Relaxed structures: I4/mmm WSi2(001) on Cmcm TiSi2(010)

5 cells of WSi2(001) on 4 of TiSi2(010), with [2-10] along [100]; the film is strained by −0.5% and −1.7% in the plane and +0.6% along its normal. The learned potential PET-MAD placed the film on the substrate, for up to three pairs of terminations. DFT then relaxed up to 6 Å on each side of the interface, with the rest of the substrate held and the rest of the film rigid, and the same atoms of each slab alone.

The strained slab of I4/mmm WSi2(001) alone (30 Si and 15 W atoms), relaxed in r2SCAN+rVV10:
45
Lattice="7.0448 0 0 0 7.1268 0 0 0 24" pbc="T T F"
Si 6.515 0.11 6.867
Si 2.288 1.536 6.867
Si 5.106 2.961 6.867
Si 0.879 4.386 6.867
Si 3.697 5.812 6.867
W 4.402 0.823 8.104
W 0.175 2.248 8.104
W 2.993 3.674 8.104
W 5.811 5.099 8.104
W 1.584 6.524 8.104
Si 6.515 0.11 9.393
Si 2.288 1.535 9.393
Si 5.106 2.961 9.393
Si 0.879 4.386 9.393
Si 3.697 5.812 9.393
Si 4.401 0.823 10.706
Si 0.174 2.248 10.706
Si 2.992 3.673 10.706
Si 5.81 5.099 10.706
Si 1.583 6.524 10.706
W 6.514 0.11 11.999
W 2.288 1.536 11.999
W 5.105 2.961 11.999
W 0.879 4.386 11.999
W 3.696 5.812 11.999
Si 4.401 0.821 13.299
Si 0.174 2.246 13.299
Si 2.992 3.672 13.299
Si 5.81 5.097 13.299
Si 1.583 6.523 13.299
Si 6.517 0.108 14.611
Si 2.29 1.533 14.611
Si 5.108 2.959 14.611
Si 0.881 4.384 14.611
Si 3.699 5.809 14.611
W 4.403 0.822 15.859
W 0.176 2.248 15.859
W 2.994 3.673 15.859
W 5.812 5.098 15.859
W 1.585 6.524 15.859
Si 6.519 0.109 17.167
Si 2.292 1.535 17.167
Si 5.11 2.96 17.167
Si 0.883 4.386 17.167
Si 3.701 5.811 17.167

The interface (62 Si, 16 Ti and 15 W atoms), relaxed in r2SCAN+rVV10:
93
Lattice="7.0448 0 0 0 7.1268 0 0 0 38.4" pbc="T T F"
Si 1.762 0.889 7.153
Si 5.284 0.889 7.153
Si 1.762 4.452 7.153
Si 5.284 4.452 7.153
Ti 0 2.671 7.743
Ti 3.522 2.671 7.743
Ti 0 6.235 7.743
Ti 3.522 6.235 7.743
Si 0.002 0.893 9.696
Si 3.524 0.893 9.696
Si 1.763 2.675 9.717
Si 5.285 2.675 9.717
Si 0.002 4.457 9.696
Si 3.524 4.457 9.696
Si 1.763 6.238 9.717
Si 5.285 6.238 9.717
Ti 1.761 0.891 11.713
Ti 5.284 0.891 11.713
Ti 1.761 4.454 11.713
Ti 5.284 4.454 11.713
Si 0 2.673 12.285
Si 3.522 2.673 12.285
Si 0 6.236 12.285
Si 3.522 6.236 12.285
Si 0 0.891 13.861
Si 3.522 0.891 13.861
Si 0 4.454 13.861
Si 3.522 4.454 13.861
Ti 1.758 2.661 14.428
Ti 5.278 2.655 14.434
Ti 1.764 6.248 14.428
Ti 5.29 6.253 14.434
Si 0.012 2.654 16.447
Si 1.762 4.455 16.425
Si 5.285 4.454 16.36
Si 3.512 6.255 16.445
Si 1.762 0.891 16.51
Si 5.284 0.892 16.486
Si 3.513 2.675 16.458
Si 0.011 6.235 16.46
Ti 6.996 4.406 18.329
Ti 3.573 4.503 18.324
Ti 0.049 0.899 18.512
Ti 3.476 0.882 18.51
Si 5.289 2.65 18.759
Si 5.279 6.26 18.752
Si 1.935 2.907 19.414
Si 1.604 5.998 19.41
Si 1.763 0.884 20.803
Si 4.505 2.171 20.909
Si 0.35 3.769 20.898
Si 3.171 5.105 20.897
Si 6.065 6.712 20.907
W 5.284 4.441 22.069
W 3.859 0.162 22.185
W 6.711 1.595 22.184
W 2.44 3.011 22.193
W 1.085 5.872 22.19
Si 4.581 2.312 23.445
Si 5.989 6.571 23.444
Si 1.762 0.877 23.452
Si 0.345 3.748 23.451
Si 3.181 5.136 23.451
Si 3.875 0.169 24.772
Si 6.697 1.587 24.773
Si 2.462 3.01 24.781
Si 5.286 4.441 24.765
Si 1.065 5.873 24.78
W 1.764 0.878 26.075
W 4.582 2.304 26.075
W 0.355 3.729 26.075
W 3.173 5.154 26.075
W 5.99 6.58 26.075
Si 3.877 0.164 27.374
Si 6.695 1.589 27.374
Si 2.468 3.015 27.374
Si 5.286 4.44 27.374
Si 1.059 5.865 27.374
Si 1.766 0.876 28.686
Si 4.584 2.301 28.686
Si 0.357 3.727 28.686
Si 3.175 5.152 28.686
Si 5.993 6.577 28.686
W 3.879 0.165 29.934
W 6.697 1.59 29.934
W 2.47 3.016 29.934
W 5.288 4.441 29.934
W 1.061 5.866 29.934
Si 1.768 0.878 31.242
Si 4.586 2.303 31.242
Si 0.359 3.728 31.242
Si 3.177 5.154 31.242
Si 5.995 6.579 31.242

The interface (62 Si, 16 Ti and 15 W atoms), relaxed in r2SCAN+rVV10:
93
Lattice="7.0448 0 0 0 7.1268 0 0 0 38.4" pbc="T T F"
Ti 3.519 0.891 7.25
Ti 7.042 0.891 7.25
Ti 3.519 4.454 7.25
Ti 7.042 4.454 7.25
Si 1.758 2.673 7.432
Si 5.28 2.673 7.432
Si 1.758 6.236 7.432
Si 5.28 6.236 7.432
Si 1.76 0.889 9.161
Si 5.283 0.889 9.161
Si 1.76 4.453 9.161
Si 5.283 4.453 9.161
Ti 0.001 2.67 9.829
Ti 3.523 2.67 9.829
Ti 0.001 6.234 9.829
Ti 3.523 6.234 9.829
Si 0 0.891 11.782
Si 3.522 0.891 11.782
Si 1.761 2.673 11.79
Si 5.284 2.673 11.79
Si 0 4.454 11.782
Si 3.522 4.454 11.782
Si 1.761 6.236 11.79
Si 5.284 6.236 11.79
Ti 1.761 0.891 13.769
Ti 5.284 0.891 13.769
Ti 1.761 4.454 13.769
Ti 5.284 4.454 13.769
Si 0 2.677 14.349
Si 3.523 2.668 14.349
Si 3.53 6.241 14.345
Si 7.037 6.231 14.345
Si 3.513 0.891 15.926
Si 7.042 0.886 15.922
Si 0.009 4.454 15.925
Si 3.525 4.459 15.921
Ti 1.761 6.236 16.441
Ti 1.761 2.672 16.518
Ti 5.283 6.236 16.536
Ti 5.283 2.672 16.609
Si 1.962 0.837 18.522
Si 5.103 0.856 18.505
Si 0.043 2.496 18.519
Si 3.478 2.85 18.519
Si 1.562 4.509 18.517
Si 5.465 4.49 18.505
Si 3.461 6.021 18.633
Si 0.062 6.451 18.632
Si 1.757 6.237 20.646
Si 4.58 0.573 20.791
Si 0.333 1.983 20.795
Si 3.181 3.364 20.794
Si 5.981 4.775 20.792
W 3.87 5.527 22.043
W 6.689 6.947 22.044
W 2.455 1.24 22.06
W 5.28 2.674 22.146
W 1.06 4.107 22.061
Si 4.582 0.536 23.347
Si 5.977 4.812 23.348
Si 1.757 6.237 23.312
Si 0.347 1.962 23.352
Si 3.168 3.385 23.352
Si 2.461 1.243 24.663
Si 5.28 2.674 24.675
Si 1.054 4.104 24.664
Si 3.867 5.527 24.66
Si 6.692 6.947 24.66
W 4.575 0.536 25.964
W 0.348 1.961 25.964
W 3.166 3.387 25.964
W 5.984 4.812 25.964
W 1.757 6.237 25.964
Si 2.462 1.247 27.263
Si 5.28 2.672 27.263
Si 1.053 4.098 27.263
Si 3.871 5.523 27.263
Si 6.689 6.948 27.263
Si 4.578 0.533 28.575
Si 0.351 1.959 28.575
Si 3.169 3.384 28.575
Si 5.987 4.81 28.575
Si 1.76 6.235 28.575
W 2.464 1.248 29.824
W 5.282 2.673 29.824
W 1.055 4.099 29.824
W 3.873 5.524 29.824
W 6.691 6.949 29.824
Si 4.58 0.535 31.131
Si 0.353 1.96 31.131
Si 3.171 3.386 31.131
Si 5.989 4.811 31.131
Si 1.762 6.237 31.131
